Relaxed structures from a DFT study of these cases:
- an O vacancy near the interface of amorphous SiO2 on amorphous InGaZnO4 (model 2)
- an O vacancy with added H near the interface of amorphous SiO2 on amorphous InGaZnO4 (model 2)

They can include metastable forms and reference structures, such as a clean host or a free molecule. Learned potentials proposed many of the starting structures, and made any amorphous part.

A periodic cell (Ga20HIn20O149Si35Zn20, charge +3), relaxed in r2SCAN:
245
Lattice="11 0 0 0 11 0 0 0 26.7144" pbc="T T T"
Si 6.55 8.771 0.001
O 3.063 9.178 0.028
O 7.184 1.973 0.054
Zn 9.142 1.374 0.242
In 0.068 9.215 0.231
In 9.025 6.657 0.333
O 7.104 7.421 0.783
Zn 10.611 3.829 0.907
O 9.705 10.689 0.943
O 6.655 9.927 1.14
Ga 2.538 10.692 1.161
Zn 2.665 7.65 1.266
Zn 6.094 0.836 1.423
O 4.114 6.429 1.643
O 9.897 8.076 1.6
O 4.279 0.158 1.756
O 9.43 2.542 1.85
Zn 2.354 2.72 1.78
O 1.438 9.347 1.921
O 9.212 5.472 2.091
O 1.629 1.018 2.188
O 1.039 4.235 2.156
In 8.392 9.443 2.389
Zn 10.58 0.879 2.514
Zn 10.87 6.666 2.625
In 5.859 6.812 2.577
O 3.744 3.509 2.756
In 7.996 3.423 3.001
O 1.685 6.977 2.959
O 6.548 1.913 3.183
In 3.025 5.379 3.215
Ga 4.616 10.365 3.432
O 7.554 7.738 3.517
O 8.972 0.011 3.564
O 6.859 5.143 3.618
Ga 1.713 8.731 3.73
O 3.606 8.873 3.728
O 6.411 10.238 3.848
Ga 8.581 6.108 3.897
Zn 4.753 2.479 4.017
In 0.238 3.755 4.035
O 0.184 1.759 4.274
Zn 1.943 0.923 4.369
O 4.575 6.408 4.382
O 3.914 0.717 4.493
O 9.262 4.234 4.487
O 10.172 6.837 4.491
Ga 7.329 0.725 4.57
O 0.956 10.145 4.678
O 1.714 4.804 5.113
Zn 10.083 0.236 5.222
Zn 6.922 8.757 5.242
Ga 5.762 5.268 5.38
O 4.585 3.771 5.507
Ga 3.782 7.816 5.487
O 8.643 1.576 5.608
O 1.859 7.893 5.572
O 5.073 9.095 6.042
O 6.715 6.84 6.121
O 8.382 9.726 6.116
O 6.228 1.067 6.22
Ga 2.847 3.735 6.214
O 2.387 1.922 6.251
In 0.29 6.479 6.262
O 7.065 4.316 6.406
In 4.36 0.143 6.544
Ga 1.111 9.613 6.527
In 9.113 3.397 6.555
O 0 0.113 6.961
O 4.065 6.666 6.981
O 9.567 5.447 7.103
Zn 6.246 2.776 7.328
O 2.723 10.002 7.288
Zn 7.95 0.51 7.364
Ga 0.947 1.601 7.449
O 0.014 3.187 7.431
Ga 7.775 5.913 7.353
O 10.903 8.417 7.453
Zn 5.592 7.793 7.565
Ga 9.074 8.946 7.631
O 2.889 4.201 7.964
O 8.116 2.358 8.17
O 1.127 6.155 8.22
Ga 3.047 6.072 8.392
O 8.212 7.509 8.385
O 4.505 0.685 8.594
O 8.409 10.227 8.816
Zn 3.43 2.565 8.906
Zn 0.251 4.503 8.894
O 5.468 3.123 9.029
O 1.752 1.504 9.089
O 7.264 5.295 9.064
O 5.445 8.802 9.099
In 3.575 9.799 9.209
Ga 0.717 7.897 9.271
O 2.633 7.805 9.504
O 4.296 5.876 9.783
Ga 8.779 6.211 9.843
Ga 8.66 2.734 9.89
Ga 5.727 4.708 9.939
O 0.561 9.654 10.029
O 10.039 1.544 10.134
Zn 9.852 10.607 10.104
O 9.541 4.418 10.191
O 10.367 7.139 10.23
In 7.045 8.949 10.382
In 5.334 1.375 10.479
Ga 0.765 1.991 10.543
O 1.082 3.847 10.781
O 3.748 2.677 10.868
O 7.4 2.15 11.133
O 3.527 10.657 11.091
Ga 3.802 7.116 11.152
O 7.931 7.123 11.216
O 6.12 10.646 11.353
O 8.752 9.749 11.559
Ga 2.77 3.936 11.668
O 5.951 4.769 11.761
In 1.607 10.136 11.772
O 5.385 7.906 11.907
Zn 10.577 4.645 11.974
O 0.956 1.126 12.126
O 3.069 5.696 12.213
O 2.76 8.285 12.24
In 9.694 7.959 12.302
In 7.633 0.38 12.537
Zn 6.926 3.39 12.688
O 10.828 6.303 12.823
In 6.748 6.415 12.825
In 4.43 9.677 12.792
Zn 1.532 7.017 13.103
O 0.34 9.08 13.29
O 2.58 3.436 13.425
O 6.207 1.85 13.529
O 8.104 4.714 13.528
O 10.348 3.424 13.609
O 2.48 10.475 13.825
O 9.028 0.711 13.904
In 0.979 2.092 13.943
O 8.22 7.574 13.884
O 5.675 10.484 14.211
In 3.535 5.046 14.264
O 5.329 6.199 14.446
Si 1.167 9.839 14.504
Si 9.178 4.058 14.577
Si 5.65 0.995 14.805
O 0.211 0.056 15.041
O 2.197 6.472 14.969
Si 9.566 10.976 15.207
O 4.184 1.522 15.265
Si 8.204 8.1 15.417
O 9.009 9.487 15.404
O 8.31 3.014 15.467
O 4.038 8.194 15.647
O 9.852 5.003 15.716
Si 5.331 7.219 15.748
O 1.683 2.467 15.777
O 6.63 8.138 15.835
O 1.449 8.864 15.752
Si 2.52 7.69 15.995
O 6.627 1.144 16.102
Si 3.206 2.4 16.185
O 3.918 3.974 16.186
Si 8.013 1.853 16.549
O 9.23 0.794 16.554
O 8.893 7.216 16.567
O 5.132 6.207 17.001
Si 9.419 5.783 17.062
Si 4.67 4.736 17.465
O 2.472 7.269 17.54
O 3.233 1.946 17.726
O 5.928 3.883 17.937
O 8.271 5.051 17.951
O 7.993 2.422 18.067
O 10.661 5.999 18.072
O 0.785 0.796 18.387
Si 7.417 3.836 18.564
O 3.645 4.802 18.692
Si 2.091 1.71 18.834
O 9.952 9.683 19.008
Si 2.497 7.818 19.053
O 2.825 9.393 19.113
O 1.48 3.102 19.375
Si 10.86 10.984 19.448
Si 10.849 6.422 19.619
O 1.088 7.441 19.738
O 2.941 0.92 19.988
O 3.608 7.075 19.953
O 7.34 3.909 20.202
Si 3.76 5.493 20.153
O 9.589 7.277 20.199
O 9.831 0.941 20.306
Si 9.281 8.859 20.268
Si 2.529 10.4 20.352
O 0.089 5.075 20.507
O 7.662 9.028 20.518
O 0.939 10.447 20.554
Si 1.27 3.978 20.704
O 5.224 5.338 20.788
O 2.635 4.786 21.074
Si 6.249 4.253 21.336
O 9.849 9.672 21.597
Si 9.45 0.264 21.737
O 3.218 9.85 21.691
O 0.954 2.93 21.901
O 5.439 2.958 21.855
Si 7.296 9.616 21.998
O 7.867 0.152 22.123
O 5.734 9.624 22.343
O 6.863 4.919 22.709
Si 4.316 10.252 22.777
O 4.347 0.855 22.888
O 10.197 1.096 22.895
O 8.048 8.629 23.081
Si 0.286 2.249 23.177
Si 4.907 2.295 23.211
O 9.279 5.51 23.561
Si 7.724 5.403 23.92
O 3.795 3.206 24.012
O 10.557 3.41 24.03
O 1.36 1.588 24.196
O 3.887 9.733 24.238
O 6.167 2.164 24.263
O 0.817 5.768 24.408
Si 10.464 4.925 24.496
Si 8.267 8.214 24.592
O 7.431 6.753 24.744
O 3.007 7.333 24.832
O 7.531 4.179 25.218
O 9.678 7.958 25.395
Si 3.776 8.651 25.405
Si 1.94 6.295 25.469
O 7.525 9.294 25.536
Si 3.546 3.55 25.576
Si 6.437 2.876 25.663
H 8.432 4.274 25.731
Si 1.24 1.516 25.806
O 2.788 4.935 25.863
O 9.8 4.894 26.046
O 5.238 8.269 25.965
O 2.604 2.395 26.342
O 5.056 3.503 26.25
O 1.368 10.992 26.331
O 10.92 2.218 26.413
O 1.184 7.024 26.711

A periodic cell (Ga20HIn20O149Si35Zn20, charge +3), relaxed in r2SCAN:
245
Lattice="11 0 0 0 11 0 0 0 26.7144" pbc="T T T"
O 3.16 9.165 0.05
O 7.199 1.979 0.107
O 1.543 6.543 0.077
Zn 9.07 1.422 0.246
In 10.857 9.358 0.211
In 8.892 6.542 0.312
H 1.353 5.778 0.657
Zn 10.63 3.736 0.768
O 7.014 7.427 0.83
O 9.582 10.758 1.032
O 6.578 9.948 1.119
Ga 2.493 10.669 1.133
Zn 2.765 7.729 1.337
Zn 6.032 0.885 1.361
O 9.777 8.064 1.517
O 4.222 0.211 1.735
Zn 2.356 2.677 1.738
O 4.095 6.391 1.66
O 1.365 9.295 1.831
O 9.475 2.595 1.877
O 1.055 4.257 2.011
O 1.575 0.995 2.139
O 9.081 5.494 2.145
In 8.28 9.474 2.42
Zn 10.525 0.898 2.532
In 5.822 6.823 2.606
Zn 10.738 6.822 2.676
O 3.684 3.498 2.759
In 7.968 3.499 2.932
O 1.603 6.968 2.922
O 6.538 1.965 3.175
In 2.984 5.375 3.238
Ga 4.582 10.395 3.398
O 8.934 0.016 3.607
O 7.496 7.769 3.557
O 3.562 8.885 3.626
O 6.792 5.163 3.663
Ga 1.67 8.739 3.697
O 6.377 10.279 3.825
In 0.172 3.793 3.885
Zn 4.743 2.502 4.008
Ga 8.505 6.126 3.953
O 0.178 1.806 4.252
Zn 1.917 0.952 4.36
O 4.514 6.434 4.394
O 3.88 0.735 4.475
O 9.23 4.255 4.481
O 10.089 6.899 4.525
Ga 7.299 0.776 4.561
O 0.935 10.162 4.645
O 1.644 4.792 5.061
Zn 10.06 0.28 5.223
Zn 6.872 8.796 5.257
Ga 5.707 5.283 5.404
O 4.517 3.802 5.483
Ga 3.733 7.83 5.488
O 1.821 7.905 5.534
O 8.618 1.593 5.626
O 5.013 9.12 6.004
O 6.667 6.855 6.138
O 8.325 9.742 6.146
O 6.19 1.093 6.207
Ga 2.78 3.743 6.193
O 2.366 1.92 6.259
In 0.245 6.487 6.265
O 7.021 4.331 6.419
In 4.312 0.18 6.535
In 9.098 3.417 6.545
Ga 1.081 9.627 6.506
O 10.983 0.13 6.94
O 4.022 6.696 6.988
O 9.524 5.463 7.092
Zn 6.236 2.779 7.345
O 2.693 10.004 7.276
Zn 7.932 0.519 7.364
O 10.99 3.202 7.447
Ga 7.731 5.921 7.367
O 10.878 8.435 7.444
Ga 0.92 1.616 7.458
Zn 5.551 7.823 7.56
Ga 9.043 8.954 7.642
O 2.854 4.218 7.943
O 8.1 2.371 8.171
O 1.093 6.17 8.215
Ga 3.014 6.085 8.398
O 8.187 7.514 8.392
O 4.474 0.699 8.591
O 8.393 10.239 8.831
Zn 3.405 2.592 8.902
Zn 0.232 4.514 8.908
O 5.438 3.136 9.034
O 1.732 1.517 9.093
O 7.237 5.305 9.081
O 5.423 8.831 9.094
In 3.542 9.816 9.208
Ga 0.692 7.92 9.273
O 2.605 7.819 9.504
O 4.261 5.884 9.79
Ga 8.64 2.748 9.893
Ga 8.755 6.228 9.852
Ga 5.699 4.718 9.951
O 0.546 9.676 10.035
O 10.022 1.562 10.142
Zn 9.832 10.624 10.12
O 9.522 4.436 10.193
O 10.341 7.164 10.228
In 7.021 8.967 10.391
In 5.302 1.384 10.485
Ga 0.75 2.005 10.552
O 1.066 3.863 10.787
O 3.72 2.695 10.867
O 7.377 2.168 11.133
O 3.511 10.671 11.095
Ga 3.781 7.128 11.165
O 7.908 7.142 11.224
O 6.101 10.665 11.366
O 8.732 9.768 11.573
Ga 2.753 3.954 11.68
O 5.925 4.785 11.772
In 1.591 10.148 11.786
O 5.365 7.923 11.913
Zn 10.557 4.662 11.978
O 0.943 1.139 12.133
O 3.054 5.71 12.232
O 2.744 8.301 12.246
In 9.673 7.978 12.311
In 7.619 0.402 12.551
Zn 6.916 3.41 12.69
O 10.814 6.323 12.818
In 6.728 6.432 12.836
In 4.418 9.699 12.806
Zn 1.518 7.03 13.117
O 0.326 9.09 13.305
O 2.568 3.444 13.434
O 6.202 1.873 13.541
O 8.1 4.739 13.514
O 10.342 3.452 13.614
O 2.465 10.484 13.838
O 9.037 0.764 13.893
O 8.197 7.599 13.89
In 0.959 2.108 13.951
O 5.678 10.507 14.224
In 3.52 5.045 14.289
O 5.316 6.198 14.465
Si 1.153 9.848 14.522
Si 9.17 4.094 14.576
Si 5.648 1.02 14.822
O 2.185 6.481 14.976
O 0.194 0.065 15.056
Si 9.546 0.023 15.207
O 4.173 1.532 15.264
Si 8.19 8.136 15.421
O 8.938 9.552 15.385
O 8.297 3.06 15.47
O 9.846 5.051 15.703
O 4.03 8.193 15.671
O 1.669 2.475 15.784
Si 5.318 7.21 15.774
O 1.443 8.872 15.767
O 6.624 8.118 15.869
Si 2.508 7.692 16.013
O 6.619 1.196 16.123
Si 3.19 2.392 16.198
O 3.901 3.965 16.221
O 9.22 0.845 16.553
Si 8.008 1.911 16.568
O 8.952 7.29 16.553
Si 9.416 5.835 17.048
O 5.103 6.199 17.023
Si 4.655 4.727 17.5
O 2.457 7.245 17.55
O 3.211 1.889 17.723
O 8.218 5.133 17.889
O 5.922 3.893 17.978
O 8.017 2.499 18.081
O 10.637 5.999 18.091
O 0.755 0.764 18.437
Si 7.424 3.914 18.576
O 3.641 4.776 18.736
Si 2.081 1.668 18.846
Si 2.493 7.776 19.071
O 2.782 9.359 19.12
O 9.957 9.641 19.077
O 1.497 3.078 19.366
Si 10.841 10.959 19.515
Si 10.845 6.381 19.645
O 1.1 7.38 19.771
O 2.939 0.88 19.994
O 3.615 7.043 19.97
O 7.406 4.074 20.207
Si 3.753 5.459 20.203
O 9.776 0.904 20.345
O 9.618 7.242 20.274
Si 9.298 8.819 20.342
Si 2.519 10.365 20.366
O 0.068 5.015 20.502
O 7.676 8.928 20.587
O 0.934 10.441 20.618
Si 1.257 3.932 20.703
O 5.189 5.295 20.883
O 2.604 4.756 21.103
Si 6.362 4.356 21.413
O 9.833 9.676 21.665
O 3.245 9.779 21.671
Si 9.366 0.257 21.784
O 0.916 2.851 21.864
O 5.738 2.962 21.933
Si 7.296 9.482 22.071
O 7.788 0.052 22.175
O 5.737 9.348 22.428
O 4.65 0.722 22.645
O 6.948 5.131 22.736
Si 4.372 10.15 22.735
O 10.034 1.197 22.919
Si 5.148 2.129 23.159
Si 0.263 2.22 23.172
O 8.099 8.546 23.167
O 9.337 5.395 23.622
O 3.896 2.888 23.91
O 1.299 1.394 24.119
O 10.815 3.434 24.133
Si 7.79 5.308 24.075
O 3.823 9.809 24.224
O 6.294 1.96 24.314
O 0.914 5.841 24.305
Si 10.579 4.952 24.539
Si 8.459 8.21 24.667
O 3.063 7.358 24.839
O 7.723 6.713 24.967
O 7.395 4.181 25.214
Si 2.156 6.125 25.29
Si 3.614 3.3 25.438
O 9.921 8.064 25.395
Si 3.822 8.701 25.377
O 2.981 4.768 25.525
Si 6.513 2.859 25.632
Si 1.191 1.404 25.729
O 7.717 9.254 25.66
O 5.335 8.352 25.793
O 10.127 5.052 26.126
O 2.546 2.296 26.247
O 5.038 3.265 26.23
O 1.323 10.886 26.288
O 10.875 2.08 26.371
Si 6.574 8.78 26.704

A periodic cell (Ga20HIn20O149Si35Zn20, charge +1), relaxed in r2SCAN:
245
Lattice="11 0 0 0 11 0 0 0 26.7144" pbc="T T T"
In 7.964 5.115 0.132
O 3.562 9.059 0.133
In 10.97 9.071 0.131
Zn 9.076 1.244 0.261
O 7.02 1.641 0.318
Zn 10.71 3.612 0.714
O 6.775 6.783 0.731
O 6.771 9.422 0.895
Zn 5.982 0.195 1.012
O 9.723 10.619 1.006
Ga 2.592 10.552 1.104
Zn 2.669 7.59 1.237
O 9.795 7.957 1.485
O 3.98 6.27 1.674
O 4.284 0.057 1.786
O 9.496 2.459 1.813
Zn 2.36 2.588 1.752
O 1.486 9.217 1.804
O 1.013 4.121 2.075
O 8.952 5.247 2.094
O 1.663 0.878 2.168
Zn 10.675 6.538 2.346
In 8.466 9.293 2.336
Zn 10.587 0.76 2.46
In 5.718 6.677 2.618
O 3.567 3.382 2.945
O 1.483 6.851 2.914
In 8.002 3.337 2.953
In 2.852 5.291 3.2
O 6.573 1.969 3.449
O 7.436 7.65 3.463
Ga 4.57 10.26 3.463
Ga 1.617 8.599 3.629
O 8.916 10.891 3.572
O 6.757 5.053 3.685
O 3.53 8.76 3.707
O 6.375 10.172 3.749
Ga 8.465 6.032 3.819
In 0.153 3.643 3.914
Zn 4.777 2.408 4.048
O 0.169 1.647 4.234
Zn 1.924 0.818 4.282
O 4.444 6.27 4.417
O 10.071 6.697 4.402
O 3.871 0.623 4.498
Ga 7.325 0.634 4.545
O 9.228 4.077 4.513
O 0.908 10.023 4.609
O 1.588 4.685 5.12
Zn 10.08 0.131 5.168
Zn 6.864 8.67 5.151
Ga 5.717 5.151 5.368
Ga 3.7 7.725 5.461
O 1.775 7.782 5.535
O 4.562 3.651 5.622
O 8.639 1.387 5.694
O 5.019 9.013 5.969
O 6.641 6.737 6.133
O 8.306 9.575 6.088
Ga 2.774 3.634 6.184
In 0.215 6.355 6.162
O 6.192 0.936 6.254
O 2.352 1.815 6.269
O 7.042 4.222 6.42
In 4.303 0.064 6.523
In 9.061 3.269 6.524
Ga 1.078 9.484 6.457
O 10.986 10.982 6.928
O 3.975 6.652 7.011
O 9.543 5.335 7.149
Zn 7.89 0.411 7.346
Zn 6.162 2.686 7.283
Ga 7.729 5.804 7.334
O 2.682 9.88 7.255
Ga 0.902 1.481 7.43
O 10.853 8.319 7.428
O 10.933 3.043 7.465
Zn 5.55 7.739 7.505
Ga 9.031 8.841 7.58
O 2.792 4.117 7.944
O 8.04 2.279 8.177
O 1.071 6.101 8.19
Ga 2.976 5.974 8.375
O 8.179 7.415 8.37
O 4.424 0.619 8.581
Zn 0.138 4.464 8.794
O 8.376 10.128 8.79
Zn 3.351 2.49 8.878
O 5.402 3.057 9.009
O 1.685 1.402 9.093
O 7.202 5.229 9.07
O 5.408 8.744 9.051
Ga 0.661 7.815 9.225
In 3.529 9.718 9.173
O 2.579 7.741 9.534
O 4.196 5.768 9.798
Ga 8.727 6.155 9.813
Ga 8.608 2.693 9.86
Ga 5.663 4.638 9.923
O 0.505 9.571 10.017
Zn 9.825 10.558 10.044
O 9.971 1.492 10.165
O 9.496 4.371 10.181
O 10.332 7.061 10.23
In 7.026 8.918 10.306
In 5.282 1.331 10.435
Ga 0.704 1.963 10.519
O 1.042 3.806 10.781
O 3.684 2.617 10.852
O 7.352 2.131 11.122
Ga 3.716 7.073 11.125
O 3.492 10.587 11.057
O 7.888 7.097 11.177
O 6.091 10.605 11.304
O 8.722 9.716 11.527
Ga 2.736 3.901 11.646
In 1.57 10.098 11.73
O 5.904 4.72 11.753
Zn 10.568 4.648 11.928
O 5.319 7.855 11.858
O 0.921 1.088 12.1
O 2.991 5.668 12.217
In 9.662 7.926 12.247
O 2.716 8.249 12.263
In 7.613 0.364 12.462
Zn 6.921 3.371 12.685
O 10.788 6.282 12.845
In 6.698 6.393 12.768
In 4.4 9.63 12.75
Zn 1.478 7.02 13.149
O 0.31 9.05 13.277
O 2.576 3.403 13.415
O 6.165 1.823 13.49
O 8.093 4.72 13.518
O 10.352 3.445 13.604
O 8.999 0.716 13.839
O 8.171 7.56 13.827
O 2.456 10.468 13.787
In 0.957 2.076 13.898
In 3.477 5.051 14.244
O 5.635 10.449 14.172
O 5.287 6.196 14.399
Si 1.148 9.833 14.466
Si 9.182 4.081 14.566
Si 5.618 0.96 14.759
O 0.183 0.05 14.983
O 2.181 6.477 15.056
Si 9.541 10.968 15.131
O 4.16 1.478 15.258
O 8.971 9.485 15.322
O 8.3 3.009 15.41
Si 8.175 8.094 15.352
O 4.035 8.217 15.598
O 1.65 2.431 15.744
O 9.858 4.997 15.746
Si 5.306 7.214 15.696
O 1.437 8.887 15.734
O 6.611 8.122 15.801
O 6.618 1.113 16.039
Si 2.527 7.743 16.026
Si 3.174 2.377 16.149
O 3.889 3.949 16.129
O 9.217 0.776 16.483
Si 8.001 1.833 16.47
O 8.889 7.232 16.5
O 5.093 6.196 16.942
Si 9.394 5.819 17.066
Si 4.64 4.72 17.403
O 2.545 7.488 17.606
O 3.186 1.953 17.7
O 5.896 3.858 17.858
O 8.208 5.059 17.868
O 7.984 2.403 17.978
O 10.539 6.133 18.169
O 0.772 0.768 18.409
Si 7.395 3.808 18.472
O 3.591 4.818 18.604
Si 2.037 1.755 18.812
Si 2.571 7.906 19.166
O 1.394 3.158 19.297
O 9.858 9.783 19.255
O 2.986 9.443 19.427
Si 10.867 0.045 19.555
Si 10.85 6.538 19.71
O 1.127 7.517 19.758
O 2.893 1.052 20.007
O 3.647 7.034 19.983
O 7.381 3.82 20.086
Si 3.771 5.441 20.094
O 9.965 1.143 20.363
O 9.694 7.427 20.445
O 0.114 5.148 20.529
Si 2.551 10.56 20.527
O 5.243 5.2 20.633
Si 9.299 8.994 20.602
O 0.955 10.467 20.621
Si 1.253 3.994 20.674
O 2.653 4.746 21.019
O 7.709 9.054 20.968
Si 6.5 4.464 21.271
Si 9.422 0.596 21.797
O 0.985 2.911 21.842
O 9.824 9.978 21.847
O 7.798 0.565 21.885
O 7.375 5.61 22.002
O 3.159 10.358 21.99
Si 7.258 10.044 22.203
O 5.937 3.346 22.283
O 5.667 9.923 22.257
O 10.055 1.504 22.969
Si 4.399 10.602 22.973
O 4.748 1.159 23.211
Si 0.438 2.312 23.225
Si 8.187 6.01 23.313
O 8.833 7.474 23.332
O 9.385 4.976 23.546
Si 5.276 2.63 23.552
O 7.817 9.756 23.715
O 1.411 1.333 24.086
O 3.987 3.432 24.175
O 0.322 3.538 24.256
O 0.759 6.052 24.365
Si 8.872 8.722 24.402
O 4.062 9.918 24.391
Si 10.612 4.925 24.587
O 7.172 5.785 24.621
O 6.429 2.621 24.708
H 6.419 6.397 24.687
O 3.112 7.419 24.754
O 10.296 9.231 24.886
Si 1.967 6.44 25.384
Si 4.019 8.636 25.369
O 5.565 8.085 25.489
Si 1.27 1.355 25.714
Si 3.5 3.629 25.706
O 8.152 8.145 25.753
O 2.725 5.036 25.854
O 9.999 4.913 26.108
O 10.872 1.934 26.3
O 2.473 2.443 26.284
Si 6.422 2.994 26.291
O 1.596 10.881 26.272
O 4.853 3.403 26.637
O 1.269 7.189 26.628
Si 6.777 8.162 26.573

A periodic cell (Ga20HIn20O149Si35Zn20, charge +1), relaxed in r2SCAN:
245
Lattice="11 0 0 0 11 0 0 0 26.7144" pbc="T T T"
Zn 9.553 1.08 0.081
In 10.909 8.911 0.139
O 3.819 9.129 0.074
O 6.282 1.461 0.632
Zn 5.317 10.453 0.611
Zn 10.658 3.656 0.704
O 6.77 6.609 0.657
O 6.721 9.202 0.845
O 9.751 10.511 0.999
Zn 2.754 7.746 1.216
Ga 2.36 10.77 1.264
H 6.3 1.584 1.623
O 9.403 2.368 1.611
O 9.806 7.904 1.587
Zn 2.279 2.736 1.704
O 3.974 6.362 1.667
O 1.482 9.258 1.785
O 4.079 0.092 1.88
O 8.948 5.19 2.017
O 0.9 4.223 2.099
O 1.456 1.079 2.225
Zn 10.721 6.417 2.314
In 8.401 9.279 2.272
In 5.761 6.664 2.543
Zn 10.42 0.831 2.583
In 8.008 3.372 2.829
O 3.502 3.444 2.933
O 1.493 6.904 2.893
In 2.871 5.382 3.209
O 6.53 2.004 3.326
O 7.442 7.653 3.44
Ga 4.505 10.3 3.519
O 8.853 10.896 3.522
Ga 1.565 8.619 3.638
O 6.754 5.067 3.653
Ga 8.478 6.027 3.742
O 3.469 8.8 3.75
O 6.314 10.187 3.762
Zn 4.722 2.446 4.017
In 0.161 3.699 3.989
O 0.059 1.706 4.342
Zn 1.829 0.897 4.371
O 4.458 6.319 4.403
O 10.103 6.595 4.369
O 3.802 0.683 4.522
Ga 7.262 0.675 4.483
O 9.178 4.031 4.457
O 0.846 10.054 4.604
O 1.602 4.74 5.141
Zn 6.853 8.682 5.136
Zn 9.965 0.042 5.212
Ga 5.723 5.186 5.333
O 1.74 7.814 5.543
Ga 3.681 7.759 5.459
O 4.552 3.684 5.591
O 8.565 1.373 5.666
O 5.007 9.045 5.976
O 8.354 9.563 6.037
O 6.626 6.768 6.13
O 6.141 0.985 6.222
Ga 2.778 3.675 6.195
In 0.199 6.38 6.177
O 2.305 1.866 6.275
O 7.023 4.249 6.402
In 4.276 0.09 6.535
In 9.025 3.269 6.479
Ga 1.054 9.505 6.464
O 10.959 10.997 6.939
O 3.94 6.684 7.006
O 9.521 5.345 7.12
Zn 7.829 0.441 7.333
Zn 6.128 2.729 7.27
Ga 7.718 5.826 7.322
O 2.658 9.908 7.259
Ga 0.856 1.511 7.435
O 10.834 8.335 7.436
O 10.884 3.066 7.455
Zn 5.527 7.754 7.503
Ga 9.011 8.859 7.579
O 2.799 4.145 7.953
O 8.014 2.301 8.155
O 1.048 6.11 8.2
Ga 2.958 6.004 8.384
O 8.163 7.432 8.367
O 4.405 0.637 8.589
Zn 0.089 4.484 8.789
O 8.336 10.157 8.759
Zn 3.327 2.51 8.89
O 5.385 3.08 9.005
O 1.659 1.433 9.089
O 7.19 5.244 9.057
O 5.385 8.758 9.05
Ga 0.639 7.83 9.232
In 3.508 9.733 9.181
O 2.556 7.754 9.534
Ga 8.592 2.703 9.84
O 4.195 5.801 9.796
Ga 8.705 6.169 9.814
Ga 5.653 4.66 9.921
O 0.478 9.585 10.022
Zn 9.793 10.57 10.026
O 9.956 1.502 10.147
O 9.477 4.382 10.178
O 10.308 7.073 10.229
In 6.99 8.923 10.32
In 5.28 1.357 10.432
Ga 0.684 1.972 10.531
O 1.024 3.813 10.794
O 3.676 2.633 10.856
O 7.345 2.14 11.11
Ga 3.708 7.084 11.137
O 3.464 10.594 11.065
O 7.868 7.105 11.181
O 6.069 10.625 11.299
O 8.699 9.722 11.508
Ga 2.718 3.908 11.656
O 5.915 4.733 11.748
In 1.545 10.104 11.74
Zn 10.55 4.646 11.941
O 5.31 7.876 11.866
O 0.901 1.096 12.112
O 2.995 5.671 12.225
In 9.65 7.937 12.246
O 2.699 8.254 12.267
In 7.594 0.365 12.468
Zn 6.939 3.386 12.676
O 10.777 6.29 12.838
In 6.691 6.402 12.78
In 4.378 9.647 12.764
Zn 1.471 7.013 13.154
O 0.296 9.058 13.285
O 2.565 3.409 13.422
O 6.194 1.843 13.494
O 8.095 4.722 13.543
O 10.346 3.439 13.616
O 8.167 7.572 13.828
O 2.446 10.466 13.8
O 8.982 0.674 13.853
In 0.956 2.076 13.921
O 5.648 10.472 14.156
In 3.477 5.045 14.261
O 5.282 6.2 14.401
Si 1.138 9.829 14.48
Si 9.187 4.082 14.591
Si 5.634 0.98 14.757
O 0.179 0.052 14.998
O 2.17 6.469 15.053
O 4.168 1.5 15.218
Si 9.535 10.948 15.152
Si 8.161 8.085 15.363
O 9.004 9.45 15.362
O 8.322 3.011 15.453
O 4.016 8.22 15.582
Si 5.297 7.23 15.692
O 1.423 8.874 15.743
O 1.673 2.45 15.758
O 9.881 5.005 15.752
O 6.587 8.16 15.773
Si 2.518 7.73 16.029
O 6.614 1.13 16.051
Si 3.202 2.381 16.148
O 3.922 3.952 16.148
O 9.206 0.758 16.5
Si 8.004 1.83 16.504
O 8.797 7.176 16.515
O 5.096 6.217 16.943
Si 9.432 5.818 17.086
Si 4.703 4.723 17.41
O 2.566 7.451 17.603
O 3.243 1.902 17.679
O 6.003 3.906 17.81
O 7.997 2.37 18.024
O 8.354 5.007 17.979
O 10.614 6.234 18.113
O 0.81 0.757 18.401
Si 7.452 3.793 18.531
O 3.706 4.76 18.654
Si 2.09 1.728 18.793
O 1.47 3.154 19.234
Si 2.655 7.856 19.167
O 9.89 9.792 19.261
O 3.061 9.4 19.399
Si 10.919 0.033 19.557
Si 10.906 6.539 19.686
O 1.234 7.446 19.801
O 3.776 7 19.946
O 2.936 1.016 19.989
O 7.359 3.798 20.137
Si 3.83 5.406 20.142
O 10.059 1.131 20.407
O 0.093 5.099 20.431
O 9.771 7.435 20.434
Si 2.611 10.515 20.495
Si 1.266 3.989 20.603
Si 9.368 8.992 20.617
O 1.017 10.406 20.583
O 5.212 5.073 20.835
O 2.615 4.796 20.997
O 7.783 9.066 20.984
Si 6.564 4.436 21.395
O 1.03 2.874 21.746
Si 9.541 0.578 21.849
O 9.918 9.954 21.871
O 7.921 0.563 21.967
O 3.215 10.298 21.958
O 7.424 5.609 22.066
O 5.747 10.011 22.215
Si 7.342 10.045 22.227
O 6.169 3.303 22.482
Si 4.452 10.639 22.914
O 10.204 1.479 23.018
O 4.678 1.22 23.115
Si 0.578 2.337 23.18
O 9.554 4.929 23.389
Si 8.247 5.905 23.423
O 8.912 7.391 23.381
Si 5.314 2.594 23.629
O 7.86 9.689 23.735
O 1.606 1.385 24.023
O 4.063 3.504 24.182
O 0.552 3.605 24.172
O 0.764 6.155 24.346
Si 8.925 8.649 24.404
O 4.189 9.973 24.359
Si 10.706 4.926 24.497
O 7.383 5.61 24.733
O 3.103 7.537 24.695
O 6.278 2.316 24.933
O 10.331 9.236 24.897
Si 1.979 6.549 25.332
Si 4.141 8.645 25.271
O 5.65 8.041 25.35
Si 1.467 1.445 25.64
Si 3.541 3.792 25.681
O 2.732 5.164 25.804
O 8.264 8.096 25.802
O 10.068 4.861 26.014
O 0.045 2.026 26.177
O 1.79 0.007 26.261
O 2.561 2.574 26.282
Si 6.253 2.897 26.455
Si 6.816 7.955 26.463
In 7.951 4.985 26.621
O 1.341 7.279 26.623
O 4.831 3.686 26.679
